Relaxed point defects in TiSi17N24 (Pm)

Each is one defect in a periodic cell, named by the atoms that it adds and removes. Nearby atoms may have rearranged, and its site needn't be the most stable one. Unless it was free, the lattice is the bulk crystal's, which may come from another functional.

Si in place of one N atom (N71Si52Ti3, charge -2, atomic moments summing to 0.8 μB), loosely relaxed in r2SCAN:
126
Lattice="0 -8.7553 0 -6.6109 0 -11.4376 6.6739 0 -11.474" pbc="T T T"
N -0.149 -8.752 -20.465
N -0.156 -5.836 -20.455
N -0.156 -2.921 -20.468
Si -1.115 -7.294 -20.443
Si -1.126 -4.377 -20.431
Si -1.12 -1.455 -20.432
Ti 1.129 -2.995 -17.708
N 0.02 -1.523 -17.679
Ti 1.085 -6.061 -17.606
N -0.01 -4.465 -17.581
Ti 1.297 -0.06 -17.623
Si -1.687 -4.367 -17.471
Si -1.651 -1.438 -17.49
Si -1.603 -7.232 -17.449
N -2.241 -8.747 -16.712
N -2.331 -5.784 -16.714
N -2.157 -2.894 -16.672
N 2.489 -5.819 -16.253
N 2.347 -2.922 -16.196
N 2.585 -0.04 -16.215
Si 0.125 -7.565 -15.961
Si 2.863 -7.285 -15.464
Si 2.829 -4.381 -15.447
Si 2.856 -1.491 -15.413
Si -2.737 -8.743 -15.058
Si -2.719 -2.903 -15.054
Si -2.761 -5.818 -15.05
N -2.181 -4.367 -14.261
N -2.18 -1.443 -14.258
N -2.263 -7.28 -14.22
N 2.08 -7.298 -13.877
N 2.053 -4.381 -13.872
N 2.057 -1.461 -13.861
Si 5.182 -4.371 -13.651
Si 5.191 -7.293 -13.647
Si 5.199 -1.463 -13.64
Si 1.576 -8.753 -13.067
Si 1.577 -5.838 -13.07
Si 1.576 -2.921 -13.063
N -0.169 -8.747 -12.863
Si -1.141 -7.29 -12.872
N -0.169 -5.835 -12.897
Si -1.13 -4.374 -12.871
N -0.168 -2.914 -12.907
Si -1.128 -1.449 -12.867
N 4.724 -5.832 -12.814
N 4.724 -2.917 -12.805
N 4.727 -0.001 -12.816
N -4.358 -8.752 -12.485
N -4.365 -5.825 -12.484
N -4.355 -2.917 -12.491
Si -3.89 -7.287 -11.674
Si -3.888 -4.373 -11.667
Si -3.887 -1.456 -11.674
N 2.268 -8.749 -11.468
N -2.166 -7.288 -11.465
N 2.266 -5.837 -11.47
N -2.161 -4.374 -11.469
N 2.266 -2.921 -11.466
N -2.163 -1.459 -11.469
Si 3.987 -5.835 -11.243
Si 3.987 -2.918 -11.237
Si 3.989 0.001 -11.244
N 4.484 -7.295 -10.432
N 4.48 -4.379 -10.427
N 4.484 -1.457 -10.429
Si 1.203 -8.744 -10.108
N -4.695 -7.284 -10.147
N 0.264 -7.284 -10.105
Si 1.205 -5.83 -10.106
N -4.677 -4.374 -10.128
N 0.26 -4.373 -10.104
Si 1.2 -2.913 -10.109
N -4.686 -1.457 -10.143
N 0.266 -1.454 -10.111
Si -1.457 -7.285 -9.881
Si -1.463 -4.375 -9.878
Si -1.453 -1.454 -9.886
Si -5.073 -8.744 -9.264
Si -5.086 -2.913 -9.265
Si -5.076 -5.835 -9.237
N -1.841 -8.751 -9.046
N -1.883 -5.83 -9.037
N -1.877 -2.911 -9.044
N 2.173 -8.74 -8.672
N 2.176 -5.83 -8.672
N 2.16 -2.907 -8.676
Si 2.679 -7.286 -7.855
Si 2.654 -4.364 -7.869
Si 2.655 -1.449 -7.87
N -4.267 -8.738 -7.792
N 4.405 -7.28 -7.663
N -4.33 -5.845 -7.725
N 4.364 -4.352 -7.675
N -4.319 -2.911 -7.748
N 4.364 -1.45 -7.681
Si -2.61 -8.748 -7.473
Si -2.633 -2.912 -7.46
Si -2.659 -5.834 -7.449
N -2.109 -7.291 -6.64
N -2.131 -4.367 -6.636
N -2.114 -1.459 -6.64
N 1.932 -7.289 -6.284
N 1.929 -4.36 -6.289
N 1.937 -1.454 -6.285
Si 1.522 -8.749 -5.425
Si 1.531 -5.824 -5.422
Si 1.515 -2.91 -5.426
N -0.198 -8.753 -5.218
Si -1.133 -7.287 -5.202
N -0.194 -5.825 -5.226
Si -1.147 -4.373 -5.2
N -0.198 -2.915 -5.22
Si -1.142 -1.457 -5.196
N 2.156 -8.754 -3.809
N -2.092 -7.278 -3.764
N 2.136 -5.825 -3.795
N -2.124 -4.358 -3.767
N 2.172 -2.913 -3.812
N -2.1 -1.503 -3.753
Si 1.173 -8.75 -2.398
Si 1.158 -5.83 -2.39
Si 1.176 -2.916 -2.406
N 0.239 -7.294 -2.307
N 0.231 -4.368 -2.32
N 0.246 -1.456 -2.316
